NaCuHgSiS4 (I-4)

NaCuHgSiS4 was built from Ag2HgSiS4 (I-42m; itself a constructed crystal) by replacing 50% of the Ag by Cu in an ordered pattern, then replacing Ag by Na.

Method
Structure relaxed by HSE06 in the program VASP. Relaxed separately: r2SCAN (VASP) and the machine-learned potential PET-OMat-S+D3(BJ).

Computing times, on virtual CPUs of a shared Intel Xeon server
Method | k-points | One run
HSE06 (VASP) | 3×3×3 | not given
r2SCAN (VASP) | 6×6×6 | not given
SCAN (GPAW) | 6×6×6 | 8.5 min on 4 CPUs
mBEEF (VASP) | 6×6×6 | not given
HSE12s (VASP) | 3×3×3 | not given
PET-OMat-S+D3(BJ) | n/a | under 1 s on 1 CPU
One run is the wall time to compute the 8-atom cell from scratch, at fixed geometry with those k-points, plus any analysis of its bands, orbitals and charges, which differs between methods. Semilocal runs correct the energies, forces and stresses of HSE06 (VASP) and HSE12s (VASP) for a coarse k-mesh, and a single run's time leaves them out.

Spin-orbit coupling is left out of the properties listed below, though the crystal holds Hg. The formation energy's elemental references include the S8 molecule. The HSE06 k-mesh is coarse, which can put its gap about 0.05 eV off.

Structure
The crystal is tetragonal (I-4). Its primitive cell in POSCAR format:
NaCuHgSiS4
1.0
-2.7764 2.7764 5.6413
2.7764 -2.7764 5.6413
2.7764 2.7764 -5.6413
Si S Cu Na Hg
1 4 1 1 1
Direct
0.5 0.5 0
0.1949 0.6238 0.0488
0.3762 0.425 0.5711
0.575 0.1461 0.9512
0.8539 0.8051 0.4289
0.25 0.75 0.5
0.75 0.25 0.5
0 0 0

Stability
At 0 K, local-orbital LDA in the program SIESTA finds no imaginary vibration at the zone centre.

Properties
Band gap (eV): HSE06 gives 1.85, r2SCAN gives 0.85
Formation energy (eV/atom): HSE06 gives −0.659, r2SCAN gives −0.683, PET-OMat-S+D3(BJ) gives −0.639
Volume per atom (Å³): HSE06 gives 21.74, r2SCAN gives 21.49, PET-OMat-S+D3(BJ) gives 21.14
Bulk modulus (GPa): PET-OMat-S+D3(BJ) gives 58
Harmonic-mean electron mass (m_e): r2SCAN gives 0.219
Harmonic-mean hole mass (m_e): r2SCAN gives 1.76

In HSE06 the gap is indirect; the conduction edge is mainly Hg s and S s.